Relaxed structures: P63/mmc ScAl3C3(10-14) on P42/mnm SnO2(110)

1 cell of ScAl3C3(10-14) on 3 of SnO2(110), with [1-210] along [001]; the film is strained by −0.8% and −4.1% in the plane and +1.2% along its normal. The learned potential PET-MAD placed the film on the substrate, for up to three pairs of terminations. DFT then relaxed up to 6 Å on each side of the interface, with the rest of the substrate held and the rest of the film rigid, and the same atoms of each slab alone.

The interface (60 Al, 60 C, 72 O, 20 Sc and 36 Sn atoms), relaxed in r2SCAN+rVV10:
248
Lattice="3.2048 0 0 0 20.1608 0 0 0 57.6" pbc="T T F"
O 3.204 0 6.604
O 3.204 6.721 6.604
O 3.204 13.441 6.604
O 1.602 2.111 7.777
O 1.602 4.6 7.774
Sn 1.602 6.716 7.769
O 1.602 8.831 7.777
O 1.602 11.32 7.774
Sn 1.602 13.437 7.769
O 1.602 15.552 7.777
O 1.602 18.04 7.774
Sn 1.602 20.157 7.769
Sn 3.204 3.356 8.039
Sn 3.204 10.076 8.039
Sn 3.204 16.796 8.039
O 0.001 6.716 9.216
O 0.001 13.437 9.216
O 0.001 20.157 9.216
O 3.204 3.359 10.032
O 3.204 10.08 10.032
O 3.204 16.8 10.032
O 1.603 1.313 11.31
O 1.602 5.403 11.311
Sn 0 6.718 11.263
O 1.603 8.033 11.31
O 1.602 12.123 11.311
Sn 0 13.438 11.263
O 1.603 14.753 11.31
O 1.602 18.843 11.311
Sn 0 20.158 11.263
Sn 1.602 3.358 11.352
Sn 1.602 10.078 11.352
Sn 1.602 16.798 11.352
O 0 3.36 12.609
O 0 10.08 12.609
O 0 16.801 12.609
O 0 0 13.357
O 0 6.72 13.357
O 0 13.441 13.357
Sn 1.602 0 14.663
O 1.602 2.054 14.663
Sn 0 3.36 14.663
O 1.602 4.666 14.663
Sn 1.602 6.72 14.663
O 1.602 8.774 14.663
Sn 0 10.08 14.663
O 1.602 11.386 14.663
Sn 1.602 13.441 14.663
O 1.602 15.495 14.663
Sn 0 16.801 14.663
O 1.602 18.107 14.663
O 0 0 15.969
O 0 6.72 15.969
O 0 13.441 15.969
O 0 3.36 16.717
O 0 10.08 16.717
O 0 16.801 16.717
Sn 0 0 18.023
O 1.602 1.306 18.023
Sn 1.602 3.36 18.023
O 1.602 5.414 18.023
Sn 0 6.72 18.023
O 1.602 8.026 18.023
Sn 1.602 10.08 18.023
O 1.602 12.134 18.023
Sn 0 13.441 18.023
O 1.602 14.747 18.023
Sn 1.602 16.801 18.023
O 1.602 18.855 18.023
O 0 3.36 19.329
O 0 10.08 19.329
O 0 16.801 19.329
O 0 0 20.077
O 0 6.72 20.077
O 0 13.441 20.077
Sn 0.031 10.064 21.325
O 1.625 11.355 21.345
Sn 1.589 13.435 21.325
Sn 3.204 16.817 21.337
O 1.599 18.121 21.336
Sn 3.193 3.357 21.397
O 1.637 8.768 21.376
O 1.602 15.514 21.373
Sn 1.576 20.151 21.445
O 1.584 2.054 21.485
O 1.598 4.639 21.465
Sn 1.64 6.719 21.462
O 3.178 13.373 22.535
O 0.07 6.689 22.79
O 3.142 20.145 22.834
O 0.085 9.902 23.381
O 0.046 17.067 23.367
O 3.146 3.354 23.594
O 1.516 14.748 24.241
O 1.459 11.989 24.291
Sn 1.71 10.064 24.536
Sn 3.074 13.39 24.515
Sn 1.694 16.736 24.585
O 1.771 8.078 24.681
Sn 1.522 3.438 24.814
O 1.798 5.405 24.84
O 1.434 1.409 24.862
Sn 3.015 0.075 24.972
Sn 0.193 6.777 24.996
O 1.457 18.851 25.158
O 0.194 16.405 25.884
O 2.472 10.074 26.478
C 2.66 13.242 26.492
O 0.866 3.509 26.867
C 0.671 6.868 27.119
Al 1.048 13.864 27.174
Al 2.522 11.641 27.478
C 2.553 0.748 27.613
Al 0.684 16.606 27.586
Al 0.921 1.948 27.881
Sc 0.799 9.222 27.861
Sc 0.919 19.291 27.899
Al 0.747 4.958 28.037
Al 2.305 6.963 28.201
C 2.319 17.563 28.167
C 0.894 11.472 28.677
C 0.815 14.918 28.709
C 2.355 5.216 29.187
C 2.398 8.631 29.377
Al 2.402 15.663 29.384
Al 0.83 13.258 29.815
C 0.852 2.446 30.017
Al 2.433 18.179 30.04
Sc 2.475 0.837 30.166
Sc 2.442 10.893 30.242
Al 2.44 3.611 30.331
C 0.842 19.326 30.29
Al 0.811 8.541 30.64
Al 2.421 6.217 30.896
C 2.437 13.108 31.044
C 2.448 16.477 31.096
C 0.82 6.897 31.747
C 0.836 10.195 31.844
Al 0.844 16.937 31.939
Al 2.443 14.806 32.149
Al 0.842 19.768 32.254
C 2.442 4.155 32.535
Sc 0.839 2.448 32.596
Sc 0.839 12.529 32.595
C 2.441 0.745 32.663
Al 0.84 5.297 32.94
Al 2.441 10.221 33.045
Al 0.839 8.014 33.369
C 0.839 14.805 33.377
C 0.839 18.116 33.398
C 2.441 8.585 34.203
C 2.441 11.892 34.224
Al 2.442 18.686 34.233
Al 0.839 16.476 34.556
Al 2.441 1.24 34.662
C 0.839 5.792 34.942
Sc 2.442 4.086 35.003
Sc 2.442 14.166 35.002
C 0.839 2.383 35.07
Al 2.442 6.934 35.348
Al 0.839 11.859 35.452
Al 2.441 9.651 35.776
C 2.441 16.442 35.784
C 2.442 19.754 35.805
Al 0.84 0.163 36.64
C 0.839 10.222 36.61
C 0.839 13.53 36.631
Al 2.442 18.113 36.963
Al 0.839 2.877 37.069
C 2.442 7.43 37.349
Sc 0.839 5.723 37.41
Sc 0.839 15.804 37.41
C 2.441 4.021 37.477
Al 0.84 8.572 37.755
Al 2.441 13.496 37.859
C 0.839 1.23 38.212
Al 0.839 11.289 38.184
C 0.839 18.08 38.191
Al 2.442 1.8 39.047
C 2.441 11.86 39.018
C 2.441 15.167 39.039
Al 0.839 19.75 39.37
Al 2.441 4.515 39.476
Sc 2.442 7.361 39.818
C 0.839 9.067 39.756
Sc 2.442 17.441 39.817
C 0.839 5.658 39.884
Al 2.442 10.21 40.162
Al 0.839 15.134 40.267
C 2.442 2.868 40.619
Al 2.441 12.926 40.591
C 2.441 19.718 40.598
C 0.839 13.497 41.425
C 0.839 16.805 41.446
Al 0.84 3.438 41.455
Al 2.442 1.227 41.777
Al 0.839 6.152 41.883
Sc 0.839 8.998 42.225
C 2.442 10.705 42.164
Sc 0.839 19.079 42.224
C 2.441 7.295 42.292
Al 0.84 11.847 42.569
Al 2.441 16.771 42.674
C 0.839 1.194 43.006
C 0.839 4.505 43.026
Al 0.839 14.564 42.998
C 2.441 15.135 43.832
Al 2.442 5.075 43.862
C 2.441 18.442 43.853
Al 0.839 2.865 44.184
Al 2.441 7.79 44.291
Sc 2.442 0.555 44.631
Sc 2.442 10.636 44.632
C 0.839 12.342 44.571
C 0.839 8.933 44.699
Al 2.442 13.485 44.977
Al 0.839 18.409 45.081
C 2.441 2.838 45.388
C 2.44 6.179 45.449
Al 2.44 16.157 45.457
Al 0.838 6.9 46.227
C 0.837 16.806 46.264
C 0.838 20.017 46.367
Al 2.441 4.537 46.525
Al 0.839 9.483 46.761
C 2.441 14.048 46.938
Sc 0.839 2.224 47.001
C 2.442 10.65 46.983
Sc 0.84 12.293 46.965
Al 0.839 15.143 47.39
Al 2.441 20.087 47.603
C 0.839 4.396 47.758
Al 0.838 17.998 47.775
C 0.839 7.88 47.901
C 2.441 1.705 48.638
C 2.439 18.393 48.782
Al 0.839 6.072 48.863
Al 2.442 7.965 48.996
Al 2.441 11.088 48.968
Sc 2.441 3.967 49.267
C 0.839 12.186 49.311
Sc 2.442 13.776 49.426
C 0.84 15.518 49.405
Al 2.441 16.579 49.522
Al 0.838 1.307 49.749
C 2.442 6.131 49.845
Al 2.435 19.376 50.541
C 0.833 20.133 51.044

The strained slab of P63/mmc ScAl3C3(10-14) alone (60 Al, 60 C and 20 Sc atoms), relaxed in r2SCAN+rVV10:
140
Lattice="3.2048 0 0 0 20.1608 0 0 0 38.4" pbc="T T F"
C 2.44 13.091 6.787
Al 0.838 13.836 7.292
C 0.838 6.952 7.946
Al 2.44 11.708 8.028
Al 0.838 16.655 8.296
C 2.44 17.743 8.379
Sc 0.838 19.476 8.359
C 2.441 0.904 8.491
Sc 0.838 9.1 8.529
Al 0.838 5.114 8.812
Al 0.838 1.997 8.852
Al 2.44 6.983 8.914
C 0.838 14.847 9.04
C 0.838 11.348 9.182
C 2.44 5.191 9.912
C 2.44 8.65 10.054
Al 2.44 15.202 10.071
Al 0.838 13.129 10.188
Al 2.44 18.096 10.389
C 0.838 2.419 10.829
Sc 2.44 10.837 10.792
Sc 2.441 0.76 10.859
C 0.838 19.179 10.89
Al 2.441 3.592 11.053
Al 0.838 8.535 11.276
C 2.44 13.24 11.436
C 2.441 16.448 11.539
Al 2.441 6.206 11.567
Al 0.838 17.132 12.319
C 0.838 6.902 12.368
C 0.838 10.237 12.422
Al 2.44 14.874 12.747
Al 0.838 19.755 12.872
C 2.441 4.143 13.118
C 2.44 0.734 13.247
Sc 0.838 2.436 13.18
Sc 0.838 12.517 13.179
Al 0.839 5.285 13.524
Al 2.44 10.21 13.629
Al 0.838 8.002 13.953
C 0.838 14.793 13.961
C 0.839 18.104 13.981
C 2.441 8.573 14.787
C 2.44 11.881 14.808
Al 2.441 18.674 14.817
Al 0.838 16.464 15.139
Al 2.44 1.228 15.246
C 0.838 5.78 15.526
Sc 2.441 4.074 15.587
Sc 2.441 14.155 15.586
C 0.838 2.371 15.654
Al 2.441 6.923 15.931
Al 0.838 11.847 16.036
Al 2.441 9.64 16.36
C 2.44 16.431 16.368
C 2.441 19.742 16.389
Al 0.839 0.151 17.224
C 0.838 10.211 17.194
C 0.838 13.518 17.215
Al 2.441 18.101 17.547
Al 0.838 2.866 17.653
C 2.441 7.418 17.933
Sc 0.838 5.712 17.994
Sc 0.838 15.792 17.993
C 2.44 4.009 18.061
Al 0.839 8.56 18.339
Al 2.44 13.485 18.443
C 0.839 1.219 18.796
Al 0.838 11.277 18.767
C 0.838 18.068 18.775
Al 2.441 1.789 19.631
C 2.441 11.848 19.601
C 2.44 15.156 19.622
Al 0.838 19.739 19.954
Al 2.44 4.503 20.06
C 0.838 9.056 20.34
Sc 2.441 7.349 20.401
Sc 2.441 17.43 20.401
C 0.838 5.646 20.468
Al 2.441 10.198 20.746
Al 0.838 15.122 20.85
C 2.441 2.856 21.203
Al 2.441 12.915 21.175
C 2.44 19.706 21.182
Al 0.839 3.426 22.039
C 0.838 13.486 22.009
C 0.838 16.793 22.03
Al 2.441 1.216 22.361
Al 0.838 6.141 22.467
C 2.441 10.693 22.747
Sc 0.838 8.986 22.809
Sc 0.838 19.067 22.808
C 2.44 7.284 22.875
Al 0.839 11.835 23.153
Al 2.44 16.76 23.258
C 0.838 1.183 23.59
C 0.839 4.494 23.61
Al 0.838 14.552 23.582
Al 2.441 5.064 24.446
C 2.441 15.123 24.416
C 2.44 18.431 24.437
Al 0.838 2.853 24.768
Al 2.44 7.778 24.875
Sc 2.441 0.544 25.215
Sc 2.441 10.624 25.216
C 0.838 12.331 25.154
C 0.838 8.921 25.283
Al 2.441 13.473 25.56
Al 0.838 18.397 25.665
C 2.441 2.826 25.972
C 2.439 6.167 26.033
Al 2.439 16.145 26.04
Al 0.837 6.889 26.81
C 0.836 16.795 26.848
C 0.837 20.006 26.95
Al 2.44 4.525 27.109
Al 0.838 9.471 27.345
Sc 0.839 12.281 27.549
C 2.44 14.036 27.522
Sc 0.839 2.212 27.585
C 2.441 10.638 27.566
Al 0.838 15.132 27.974
Al 2.441 20.076 28.187
C 0.838 4.385 28.341
Al 0.837 17.986 28.359
C 0.838 7.868 28.485
C 2.44 1.693 29.221
Al 0.838 6.06 29.446
C 2.438 18.381 29.366
Al 2.441 7.953 29.58
Al 2.44 11.077 29.551
Sc 2.44 3.955 29.85
C 0.838 12.174 29.895
Sc 2.441 13.764 30.01
C 0.839 15.506 29.989
Al 2.44 16.568 30.106
Al 0.837 1.295 30.333
C 2.441 6.119 30.429
Al 2.434 19.364 31.125
C 0.832 20.121 31.628

The interface (60 Al, 60 C, 72 O, 20 Sc and 36 Sn atoms), relaxed in r2SCAN+rVV10:
248
Lattice="3.2048 0 0 0 20.1608 0 0 0 57.6" pbc="T T F"
O 3.204 0 6.584
O 3.204 6.721 6.584
O 3.204 13.441 6.584
Sn 1.602 6.716 7.749
Sn 1.602 13.437 7.749
Sn 1.602 20.157 7.749
O 1.602 2.111 7.757
O 1.602 4.6 7.754
O 1.602 8.831 7.757
O 1.602 11.32 7.754
O 1.602 15.552 7.757
O 1.602 18.04 7.754
Sn 3.204 3.356 8.02
Sn 3.204 10.076 8.02
Sn 3.204 16.796 8.02
O 0.001 6.716 9.197
O 0.001 13.437 9.197
O 0.001 20.157 9.197
O 3.204 3.359 10.013
O 3.204 10.08 10.013
O 3.204 16.8 10.013
Sn 0 6.718 11.243
Sn 0 13.438 11.243
Sn 0 20.158 11.243
O 1.603 1.313 11.29
Sn 1.602 3.358 11.332
O 1.602 5.403 11.291
O 1.603 8.033 11.29
Sn 1.602 10.078 11.332
O 1.602 12.123 11.291
O 1.603 14.753 11.29
Sn 1.602 16.798 11.332
O 1.602 18.843 11.291
O 0 3.36 12.589
O 0 10.08 12.589
O 0 16.801 12.589
O 0 0 13.337
O 0 6.72 13.337
O 0 13.441 13.337
Sn 1.602 0 14.643
O 1.602 2.054 14.643
Sn 0 3.36 14.643
O 1.602 4.666 14.643
Sn 1.602 6.72 14.643
O 1.602 8.774 14.643
Sn 0 10.08 14.643
O 1.602 11.386 14.643
Sn 1.602 13.441 14.643
O 1.602 15.495 14.643
Sn 0 16.801 14.643
O 1.602 18.107 14.643
O 0 0 15.949
O 0 6.72 15.949
O 0 13.441 15.949
O 0 3.36 16.697
O 0 10.08 16.697
O 0 16.801 16.697
Sn 0 0 18.003
O 1.602 1.306 18.003
Sn 1.602 3.36 18.003
O 1.602 5.414 18.003
Sn 0 6.72 18.003
O 1.602 8.026 18.003
Sn 1.602 10.08 18.003
O 1.602 12.134 18.003
Sn 0 13.441 18.003
O 1.602 14.747 18.003
Sn 1.602 16.801 18.003
O 1.602 18.855 18.003
O 0 3.36 19.309
O 0 10.08 19.309
O 0 16.801 19.309
O 0 0 20.057
O 0 6.72 20.057
O 0 13.441 20.057
Sn 1.602 0.053 21.294
O 1.601 2.107 21.253
Sn 3.203 3.374 21.322
Sn 0 10.08 21.344
O 1.601 4.684 21.409
Sn 1.602 6.716 21.402
O 1.603 8.772 21.425
O 1.603 11.379 21.363
Sn 1.603 13.431 21.361
Sn 0.004 16.807 21.411
O 1.606 18.115 21.367
O 1.606 15.502 21.477
O 3.204 0.336 22.523
O 0.001 13.398 22.694
O 3.204 6.678 22.773
O 3.202 3.266 23.369
O 0.002 10.178 23.413
O 0.01 16.636 23.715
O 1.597 18.918 23.885
Sn 3.202 20.075 24.462
Sn 1.599 3.174 24.651
O 1.601 8.087 24.679
Sn 1.605 10.145 24.68
Sn 0.002 13.568 24.778
O 1.6 1.135 24.855
O 1.6 5.274 24.943
Sn 3.203 6.831 24.858
Sn 1.615 17.222 24.898
O 1.605 12.168 24.986
O 3.2 3.104 25.944
O 0.004 10.049 25.991
O 3.184 18.643 25.954
O 1.604 15.932 26.308
Al 1.598 5.375 26.802
C 3.201 6.467 27.086
C 0.012 10.036 27.455
Al 3.136 19.407 27.629
Sc 3.192 2.286 27.915
Al 1.772 15.828 28.037
C 1.537 0.37 28.132
C 1.594 3.965 28.251
Sc 0.024 12.507 28.26
Al 0.006 8.025 28.355
Al 1.615 10.109 28.547
Al 3.198 5.064 28.696
C 3.101 17.715 28.761
C 0.097 14.718 28.9
C 1.608 8.337 29.538
Al 1.517 18.561 29.524
C 1.622 11.842 29.641
Al 1.582 0.997 30.071
Al 0.021 16.381 30.176
Sc 1.621 14.075 30.509
C 3.188 2.086 30.611
Sc 1.597 3.796 30.576
C 3.202 5.531 30.585
Al 1.601 6.707 30.756
Al 0.013 11.685 30.962
Al 1.608 9.279 31.249
C 1.578 19.512 31.232
C 1.615 16.214 31.373
Al 3.183 0.058 32.015
C 0.006 10.013 32.04
C 0.008 13.317 32.13
Al 1.602 17.958 32.456
Al 3.203 2.677 32.595
C 1.604 7.235 32.838
Sc 0.001 5.529 32.9
Sc 0.001 15.609 32.899
C 1.603 3.826 32.966
Al 0.002 8.378 33.244
Al 1.603 13.302 33.349
C 0.001 1.036 33.701
Al 0.001 11.095 33.673
C 0.001 17.886 33.68
Al 1.604 1.606 34.537
C 1.603 11.665 34.507
C 1.603 14.973 34.528
Al 0.001 19.556 34.859
Al 1.603 4.32 34.965
C 0.001 8.873 35.245
Sc 1.604 7.166 35.307
Sc 1.604 17.247 35.306
C 0.001 5.464 35.374
Al 1.604 10.015 35.651
Al 0.001 14.939 35.756
C 1.604 2.673 36.108
Al 1.603 12.732 36.08
C 1.603 19.523 36.088
Al 0.001 3.244 36.944
C 0.001 13.303 36.914
C 0 16.61 36.935
Al 1.604 1.033 37.266
Al 0.001 5.958 37.373
Sc 0.001 8.804 37.714
C 1.604 10.51 37.653
Sc 0.001 18.884 37.713
C 1.603 7.101 37.781
Al 0.002 11.653 38.058
Al 1.603 16.577 38.163
C 0.001 1 38.495
C 0.001 4.311 38.516
Al 0.001 14.37 38.487
C 1.603 14.941 39.321
C 1.603 18.248 39.342
Al 1.604 4.881 39.351
Al 0.001 2.67 39.673
Al 1.603 7.596 39.78
Sc 1.604 0.361 40.12
Sc 1.604 10.441 40.121
C 0.001 12.148 40.06
C 0.001 8.739 40.188
Al 1.604 13.29 40.466
Al 0.001 18.215 40.57
C 1.603 2.637 40.902
C 1.604 5.949 40.923
Al 1.603 16.007 40.894
C 0.001 16.578 41.728
C 0 19.886 41.749
Al 0.001 6.519 41.758
Al 1.604 4.308 42.081
Al 0.001 9.233 42.187
Sc 0.001 1.999 42.528
Sc 0.001 12.079 42.529
C 1.604 13.785 42.467
C 1.603 10.376 42.595
Al 0.002 14.928 42.873
Al 1.603 19.852 42.977
C 0.001 4.275 43.309
C 0.001 7.586 43.33
Al 0.001 17.645 43.302
C 1.603 18.216 44.136
C 1.603 1.362 44.157
Al 1.604 8.156 44.166
Al 0.001 5.945 44.488
Al 1.603 10.87 44.594
Sc 1.604 3.636 44.935
Sc 1.604 13.716 44.936
C 0.001 15.423 44.874
C 0.001 12.014 45.002
Al 1.604 16.565 45.28
Al 0.001 1.329 45.385
C 1.604 5.919 45.688
Al 1.602 19.278 45.716
C 1.603 9.252 45.761
C 3.204 19.872 46.528
C 0 2.992 46.586
Al 0.001 9.957 46.588
Al 1.603 7.601 46.852
Al 3.203 12.533 47.087
C 1.601 13.75 47.233
Sc 0.001 5.265 47.265
Sc 0.001 15.377 47.264
C 1.603 17.103 47.268
Al 0.001 18.243 47.676
Al 1.603 2.931 47.883
Al 3.204 0.837 48.107
C 0 7.443 48.07
C 3.204 10.945 48.279
C 1.603 4.675 48.913
C 1.601 1.321 49.004
Al 0 9.155 49.17
Al 1.602 14.126 49.185
Sc 1.602 7.018 49.648
Al 1.601 11.127 49.611
C 0 15.277 49.693
Sc 1.602 16.922 49.702
C 0.001 18.637 49.697
Al 1.603 19.761 49.848
Al 0.003 4.587 50.021
C 1.602 9.155 50.181
C 1.601 12.757 50.65
Al 3.204 13.604 51.048

The strained slab of P63/mmc ScAl3C3(10-14) alone (60 Al, 60 C and 20 Sc atoms), relaxed in r2SCAN+rVV10:
140
Lattice="3.2048 0 0 0 20.1608 0 0 0 38.4" pbc="T T F"
Al 1.58 5.725 7.069
C 3.183 6.535 7.505
C 0.028 10.252 7.919
Al 3.025 19.585 8.115
Sc 3.168 2.364 8.448
C 1.568 3.939 8.417
Al 1.968 15.818 8.432
C 1.429 0.436 8.45
Sc 0.046 12.293 8.517
Al 0.017 8.198 8.555
Al 3.179 5.117 8.912
Al 1.63 10.155 8.92
C 0.329 14.825 9.015
C 2.967 17.769 8.978
C 1.618 8.349 9.825
Al 1.416 18.535 9.864
C 1.638 11.89 10.041
Al 1.548 1.027 10.446
Al 0.07 16.378 10.456
C 3.159 2.125 10.844
Sc 1.624 13.979 10.816
Sc 1.587 3.895 10.877
C 3.194 5.505 10.859
Al 1.597 6.74 11.002
Al 0.027 11.658 11.254
Al 1.615 9.302 11.525
C 1.552 19.513 11.529
C 1.648 16.264 11.6
C 0.013 10.017 12.351
C 0.019 13.373 12.395
Al 3.161 20.143 12.382
Al 1.603 17.946 12.755
Al 3.2 2.685 12.868
C 1.605 7.24 13.123
Sc 0.002 5.534 13.184
Sc 0.003 15.614 13.183
C 1.604 3.831 13.251
Al 0.003 8.383 13.528
Al 1.605 13.307 13.633
C 0.003 1.041 13.986
Al 0.002 11.099 13.957
C 0.002 17.89 13.965
Al 1.605 1.611 14.821
C 1.605 11.67 14.791
C 1.604 14.978 14.812
Al 0.002 19.561 15.143
Al 1.604 4.325 15.25
C 0.002 8.878 15.53
Sc 1.605 7.171 15.591
Sc 1.605 17.252 15.59
C 0.002 5.468 15.658
Al 1.605 10.02 15.936
Al 0.002 14.944 16.04
C 1.605 2.678 16.393
Al 1.605 12.737 16.364
C 1.605 19.528 16.372
Al 0.003 3.248 17.228
C 0.002 13.308 17.198
C 0.002 16.615 17.219
Al 1.605 1.038 17.551
Al 0.002 5.963 17.657
C 1.605 10.515 17.937
Sc 0.002 8.809 17.998
Sc 0.003 18.889 17.998
C 1.604 7.106 18.065
Al 0.003 11.658 18.343
Al 1.605 16.582 18.447
C 0.002 1.005 18.779
C 0.003 4.316 18.8
Al 0.002 14.374 18.772
Al 1.605 4.886 19.636
C 1.605 14.945 19.606
C 1.604 18.253 19.627
Al 0.002 2.675 19.958
Al 1.604 7.6 20.064
C 0.002 12.153 20.344
Sc 1.605 0.366 20.405
Sc 1.605 10.446 20.406
C 0.002 8.743 20.472
Al 1.605 13.295 20.75
Al 0.002 18.219 20.855
C 1.605 2.642 21.186
C 1.605 5.953 21.207
Al 1.605 16.012 21.179
Al 0.003 6.523 22.043
C 0.002 16.583 22.013
C 0.002 19.89 22.034
Al 1.605 4.313 22.365
Al 0.002 9.238 22.471
Sc 0.003 2.003 22.812
Sc 0.002 12.084 22.813
C 1.605 13.79 22.752
C 1.604 10.381 22.88
Al 0.003 14.933 23.157
Al 1.605 19.857 23.262
C 0.002 4.28 23.594
C 0.003 7.591 23.614
Al 0.002 17.649 23.586
C 1.604 1.367 24.441
Al 1.605 8.161 24.45
C 1.605 18.22 24.42
Al 0.002 5.95 24.772
Al 1.604 10.875 24.879
Sc 1.605 3.641 25.219
Sc 1.605 13.721 25.22
C 0.002 15.428 25.159
C 0.002 12.018 25.287
Al 1.605 16.57 25.564
Al 0.002 1.333 25.669
C 1.605 5.924 25.973
C 1.604 9.257 26.046
Al 1.604 19.283 26
C 0.001 19.877 26.812
C 0.002 2.996 26.871
Al 0.002 9.962 26.873
Al 1.604 7.606 27.136
Al 3.204 12.537 27.371
Sc 0.002 5.27 27.55
C 1.603 13.755 27.517
Sc 0.002 15.382 27.548
C 1.604 17.108 27.552
Al 0.002 18.248 27.96
Al 1.604 2.936 28.168
Al 0 0.842 28.391
C 0.002 7.448 28.354
C 0.001 10.95 28.564
C 1.605 4.68 29.197
C 1.602 1.326 29.288
Al 0.002 9.159 29.454
Al 1.603 14.131 29.469
Sc 1.603 7.022 29.932
Al 1.602 11.132 29.895
C 0.001 15.282 29.977
Sc 1.604 16.927 29.987
C 0.002 18.642 29.982
Al 1.604 19.766 30.132
Al 0.004 4.592 30.305
C 1.604 9.16 30.465
C 1.602 12.762 30.935
Al 0 13.609 31.332
